Relaxed structures: P-62m NaO(10-10) on P2/c InNbO4(110)

3 cells of NaO(10-10) on 2 of InNbO4(110), with [1-213] along [1-10]; the film is strained by +0.3% and −3.9% in the plane and +1.0% along its normal. The learned potential PET-MAD placed the film on the substrate, for up to three pairs of terminations. DFT then relaxed up to 6 Å on each side of the interface, with the rest of the substrate held and the rest of the film rigid, and the same atoms of each slab alone.

The interface (20 In, 72 Na, 20 Nb and 152 O atoms), relaxed in r2SCAN+rVV10:
264
Lattice="-0.0866 7.5468 0 -10.2926 0 0 0 0 53.76" pbc="T T F"
O -9.011 1.048 6.947
O -3.864 1.048 6.947
O -8.536 4.556 7.005
O -3.389 4.556 7.005
In -8.753 6.582 7.577
In -3.607 6.582 7.577
Nb -9.021 2.817 7.657
Nb -3.875 2.817 7.657
O -5.59 3.191 8.06
O -0.444 3.191 8.06
O -6.895 7.212 8.2
O -1.748 7.212 8.2
O -8.146 2.551 9.288
O -3 2.551 9.288
O -9.767 6.237 9.379
O -4.621 6.237 9.379
Nb -6.291 7.186 9.922
Nb -1.145 7.186 9.922
In -6.312 3.42 9.997
In -1.166 3.42 9.997
O -5.476 1.367 10.179
O -0.329 1.367 10.179
O -7.24 5.285 10.204
O -2.094 5.285 10.204
O -7.852 0.002 10.993
O -2.705 0.002 10.993
O -9.665 3.933 11.06
O -4.519 3.933 11.06
In -8.863 1.82 11.284
In -3.717 1.82 11.284
Nb -8.872 5.631 11.27
Nb -3.726 5.631 11.27
O -5.344 6.615 11.789
O -0.197 6.615 11.789
O -7.101 2.847 11.953
O -1.954 2.847 11.953
O -8.119 5.521 12.992
O -2.973 5.521 12.992
O -9.83 1.754 13.145
O -4.684 1.754 13.145
In -6.346 6.555 13.648
In -1.2 6.555 13.648
Nb -6.303 2.767 13.66
Nb -1.157 2.767 13.66
O -7.257 0.854 13.9
O -2.11 0.854 13.9
O -5.546 4.478 13.867
O -0.4 4.478 13.867
O -7.922 3.097 14.748
O -2.776 3.097 14.748
O -9.719 7.02 14.781
O -4.573 7.02 14.781
Nb -8.876 1.184 14.987
Nb -3.73 1.184 14.987
In -8.919 4.943 15
In -3.773 4.943 15
O -5.349 2.197 15.502
O -0.203 2.197 15.502
O -7.146 5.977 15.655
O -2 5.977 15.655
O -8.119 1.089 16.708
O -2.973 1.089 16.708
O -9.916 4.869 16.861
O -4.77 4.869 16.861
In -6.346 2.123 17.363
In -1.2 2.123 17.363
Nb -6.389 5.882 17.376
Nb -1.243 5.882 17.376
O -5.546 0.046 17.582
O -0.4 0.046 17.582
O -7.343 3.969 17.615
O -2.197 3.969 17.615
O -9.719 2.589 18.496
O -4.573 2.589 18.496
O -8.009 6.212 18.463
O -2.863 6.212 18.463
In -8.919 0.511 18.715
In -3.773 0.511 18.715
Nb -8.963 4.299 18.703
Nb -3.816 4.299 18.703
O -5.436 5.312 19.218
O -0.29 5.312 19.218
O -7.146 1.545 19.371
O -2 1.545 19.371
O -8.19 4.214 20.427
O -3.05 4.19 20.402
O -4.786 0.436 20.553
O -9.89 0.451 20.603
In -1.277 5.205 21.042
Nb -6.374 1.415 21.073
Nb -1.252 1.464 21.109
In -6.431 5.259 21.108
O -0.387 3.111 21.346
O -5.663 3.162 21.268
O -2.256 7.081 21.297
O -7.413 7.083 21.434
O -2.871 1.834 22.126
O -4.662 5.74 22.182
O -7.922 1.721 22.346
O -9.851 5.636 22.256
In -8.854 3.613 22.439
In -3.929 3.672 22.393
Nb -3.829 7.415 22.417
Nb -9.169 7.38 22.457
O -5.303 1.007 22.92
O -2.084 4.573 22.924
O -0.393 0.797 23.018
O -7.114 4.565 23.194
O -3.15 7.456 24.102
O -8.594 7.262 24.21
In -6.701 0.687 24.387
O -9.609 3.692 24.383
O -4.576 3.916 24.395
Nb -1.093 4.192 24.475
Nb -6.282 4.453 24.929
In -1.258 0.395 25.083
O -6.1 6.384 25.13
Na -3.933 1.927 25.163
O -1.786 2.665 25.24
O -6.741 2.451 25.363
O -1.244 5.756 25.407
Na -8.262 6.789 26.545
O -10.069 0.7 26.556
Na -8.666 2.639 26.827
O -7.289 4.593 26.782
O -2.678 0.448 26.902
O -5.816 4.413 27.007
Na -4.649 6.639 26.952
O -3.655 1.535 27.313
Na -1.44 2.311 27.412
Na -1.821 5.837 27.515
O -10.248 7.058 27.458
Na -5.957 2.107 27.693
O -7.08 0.25 28.491
O -10.206 3.222 28.788
O -7.755 1.546 28.913
Na -3.556 3.418 28.881
O -1.198 4.045 28.874
Na -6.646 5.547 28.887
Na -9.636 5.463 29.012
O -3.473 5.65 28.967
Na -9.902 0.931 29.056
Na -2.878 0.378 29.17
O -4.675 6.53 29.172
Na -5.351 0.673 30.41
Na -8.507 3.07 30.453
Na -1.828 5.619 30.552
O -1.131 0.325 30.654
O -3.373 1.954 30.723
O -4.646 2.795 30.693
O -8.093 5.328 30.688
O -10.297 6.952 30.721
Na -7.97 0.11 30.83
O -6.853 4.45 30.807
Na -1.191 2.75 30.868
Na -4.691 5.19 30.968
Na -2.894 0.208 32.318
Na -6.354 2.724 32.318
Na -9.813 5.239 32.318
O -6.299 0.326 32.489
O -8.548 1.924 32.486
O -9.759 2.841 32.489
O -1.716 4.44 32.486
O -2.926 5.357 32.489
O -5.175 6.955 32.486
Na -0.052 0.613 32.662
Na -3.511 3.129 32.662
Na -6.971 5.644 32.662
Na -7.87 0.447 34.27
O -1.697 0.646 34.267
Na -5.021 0.85 34.27
O -2.87 1.592 34.273
Na -1.037 2.962 34.27
O -5.157 3.161 34.267
Na -8.48 3.366 34.27
O -6.33 4.108 34.273
Na -4.497 5.478 34.27
O -8.617 5.677 34.267
Na -1.647 5.882 34.27
O -9.79 6.623 34.273
Na -0.053 0.615 35.878
Na -3.513 3.13 35.878
Na -6.973 5.646 35.878
O -6.3 0.326 36.052
O -8.549 1.924 36.052
O -9.759 2.842 36.052
O -1.716 4.44 36.052
O -2.926 5.357 36.052
O -5.176 6.955 36.052
Na -2.893 0.209 36.221
Na -6.353 2.724 36.221
Na -9.813 5.24 36.221
Na -8.04 0.208 37.66
Na -1.207 2.724 37.66
Na -4.667 5.239 37.66
O -1.153 0.326 37.831
O -3.402 1.924 37.828
O -4.612 2.841 37.831
O -6.862 4.44 37.828
O -8.072 5.357 37.831
O -10.322 6.955 37.828
Na -5.198 0.613 38.005
Na -8.658 3.129 38.005
Na -1.825 5.644 38.005
Na -2.724 0.447 39.612
O -6.844 0.646 39.609
Na -10.167 0.85 39.612
O -8.017 1.592 39.615
Na -6.183 2.962 39.612
O -10.303 3.161 39.609
Na -3.334 3.366 39.612
O -1.184 4.108 39.615
Na -9.643 5.478 39.612
O -3.471 5.677 39.609
Na -6.794 5.882 39.612
O -4.644 6.623 39.615
Na -5.199 0.615 41.22
Na -8.659 3.13 41.22
Na -1.826 5.646 41.22
O -1.153 0.326 41.394
O -3.403 1.924 41.394
O -4.613 2.842 41.394
O -6.863 4.44 41.394
O -8.073 5.357 41.394
O -10.322 6.955 41.394
Na -8.04 0.209 41.563
Na -1.207 2.724 41.563
Na -4.667 5.24 41.563
Na -2.888 0.209 43.007
Na -6.348 2.725 43.007
Na -9.807 5.24 43.007
O -6.321 0.301 43.149
O -8.536 1.931 43.142
O -9.78 2.817 43.149
O -1.704 4.446 43.142
O -2.948 5.333 43.149
O -5.163 6.962 43.142
Na -0.043 0.613 43.363
Na -3.502 3.129 43.363
Na -6.962 5.644 43.363
Na -5.027 0.849 44.894
Na -8.486 3.365 44.894
Na -1.653 5.88 44.894
Na -7.87 0.443 44.961
O -1.676 0.638 45.033
Na -1.037 2.959 44.961
O -5.136 3.154 45.033
Na -4.496 5.475 44.961
O -8.596 5.669 45.033
O -2.877 1.567 45.057
O -6.337 4.083 45.057
O -9.797 6.598 45.057
Na -10.263 0.716 46.598
O -8.528 1.976 46.609
Na -3.431 3.231 46.598
O -1.695 4.492 46.609
Na -6.89 5.747 46.598
O -5.155 7.007 46.609
O -6.307 0.321 46.661
O -9.766 2.836 46.661
O -2.934 5.352 46.661
Na -6.461 2.491 46.842
Na -9.921 5.006 46.842
Na -3.088 7.522 46.842

The strained slab of P-62m NaO(10-10) alone (72 Na and 72 O atoms), relaxed in r2SCAN+rVV10:
144
Lattice="-0.0866 7.5468 0 -10.2926 0 0 0 0 34.56" pbc="T T F"
O -4.34 1.842 6.877
Na -2.15 1.626 6.984
Na -5.2 3.864 7.219
O -0.062 1.107 7.456
Na -8.592 7.408 7.826
Na -9.176 3.077 8
O -8.24 5.22 8.037
Na -5.074 0.116 8.074
O -0.949 0.071 8.137
O -7.218 4.103 8.1
Na -2.087 5.728 8.259
O -4.035 2.1 8.359
O -4.359 5.568 8.681
Na -6.237 2.681 9.628
Na -6.65 5.638 9.62
O -6.732 0.407 9.67
Na -2.639 0.757 9.749
O -7.99 1.257 9.718
Na -10.198 1.042 9.815
Na -3.452 3.665 9.784
O -1.278 4.218 9.762
Na -9.623 5.44 9.875
O -0.093 3.308 9.953
O -3.817 6.226 9.955
Na -5.144 0.567 11.329
Na -8.612 3.098 11.339
Na -1.869 5.73 11.365
O -3.402 1.99 11.549
O -4.663 2.843 11.535
O -1.188 0.358 11.578
O -6.818 4.431 11.576
O -8.049 5.328 11.572
O -10.329 7.009 11.554
Na -8.003 0.117 11.691
Na -1.241 2.784 11.789
Na -4.713 5.19 11.863
Na -2.891 0.216 13.172
Na -6.351 2.731 13.172
Na -9.81 5.247 13.172
O -6.296 0.333 13.343
O -8.545 1.932 13.34
O -9.756 2.849 13.343
O -1.712 4.448 13.34
O -2.923 5.365 13.343
O -5.172 6.963 13.34
Na -0.049 0.621 13.517
Na -3.508 3.137 13.517
Na -6.968 5.652 13.517
Na -7.867 0.454 15.124
O -1.694 0.654 15.121
Na -5.018 0.858 15.124
O -2.867 1.6 15.127
Na -1.034 2.97 15.124
O -5.154 3.169 15.121
Na -8.477 3.374 15.124
O -6.327 4.116 15.127
Na -4.494 5.486 15.124
O -8.614 5.685 15.121
Na -1.644 5.889 15.124
O -9.787 6.631 15.127
Na -0.05 0.623 16.732
Na -3.51 3.138 16.732
Na -6.97 5.654 16.732
O -6.296 0.334 16.906
O -8.546 1.932 16.906
O -9.756 2.849 16.906
O -1.713 4.448 16.906
O -2.923 5.365 16.906
O -5.173 6.963 16.906
Na -2.89 0.216 17.075
Na -6.35 2.732 17.075
Na -9.81 5.248 17.075
Na -8.037 0.216 18.515
Na -1.204 2.731 18.515
Na -4.664 5.247 18.515
O -1.15 0.333 18.686
O -3.399 1.932 18.683
O -4.609 2.849 18.686
O -6.859 4.448 18.683
O -8.069 5.365 18.686
O -10.319 6.963 18.683
Na -5.195 0.621 18.859
Na -8.655 3.137 18.859
Na -1.822 5.652 18.859
Na -2.72 0.454 20.466
O -6.841 0.654 20.463
Na -10.164 0.858 20.466
O -8.014 1.6 20.47
Na -6.18 2.97 20.466
O -10.3 3.169 20.463
Na -3.331 3.374 20.466
O -1.181 4.116 20.47
Na -9.64 5.486 20.466
O -3.468 5.685 20.463
Na -6.791 5.889 20.466
O -4.641 6.631 20.47
Na -5.196 0.623 22.074
Na -8.656 3.138 22.074
Na -1.823 5.654 22.074
O -1.15 0.334 22.248
O -3.4 1.932 22.248
O -4.61 2.849 22.248
O -6.859 4.448 22.248
O -8.07 5.365 22.248
O -10.319 6.963 22.248
Na -8.037 0.216 22.417
Na -1.204 2.732 22.417
Na -4.664 5.248 22.417
Na -2.885 0.217 23.861
Na -6.345 2.733 23.861
Na -9.804 5.248 23.861
O -6.318 0.309 24.003
O -8.533 1.939 23.996
O -9.777 2.825 24.003
O -1.7 4.454 23.996
O -2.945 5.341 24.003
O -5.16 6.97 23.996
Na -0.04 0.621 24.217
Na -3.499 3.137 24.217
Na -6.959 5.652 24.217
Na -5.024 0.857 25.748
Na -8.483 3.373 25.748
Na -1.65 5.888 25.748
Na -7.867 0.451 25.815
Na -1.034 2.967 25.815
Na -4.493 5.482 25.815
O -1.673 0.646 25.888
O -2.874 1.575 25.912
O -5.133 3.161 25.888
O -6.334 4.091 25.912
O -8.593 5.677 25.888
O -9.794 6.606 25.912
O -6.304 0.329 27.515
Na -10.26 0.724 27.452
O -8.525 1.984 27.463
O -9.763 2.844 27.515
Na -3.428 3.239 27.452
O -1.692 4.5 27.463
O -2.931 5.36 27.515
Na -6.887 5.755 27.452
O -5.152 7.015 27.463
Na -6.458 2.499 27.697
Na -9.918 5.014 27.697
Na -3.085 7.53 27.697
